Relaxed crystal structures

GdCu2In (Fm-3m), relaxed in r2SCAN:
{"group": "Fm-3m", "cell": {"a": 6.635}, "sites": [["Gd", "4a", 0, 0, 0], ["Cu", "8c", 0.25, 0.25, 0.25], ["In", "4b", 0.5, 0.5, 0.5]]}

SmCu3Fe4O12 (Im-3), relaxed in r2SCAN+U:
{"group": "Im-3", "cell": {"a": 7.388}, "sites": [["Sm", "2a", 0, 0, 0], ["Cu", "6b", 0, 0.5, 0.5], ["Fe", "8c", 0.25, 0.25, 0.25], ["O", "24g", 0, 0.1661, 0.3092]]}

Ba2ZnOsO6 (Fm-3m), relaxed in r2SCAN:
{"group": "Fm-3m", "cell": {"a": 8.091}, "sites": [["Ba", "8c", 0.25, 0.25, 0.25], ["Zn", "4b", 0.5, 0.5, 0.5], ["Os", "4a", 0, 0, 0], ["O", "24e", 0.2387, 0, 0]]}
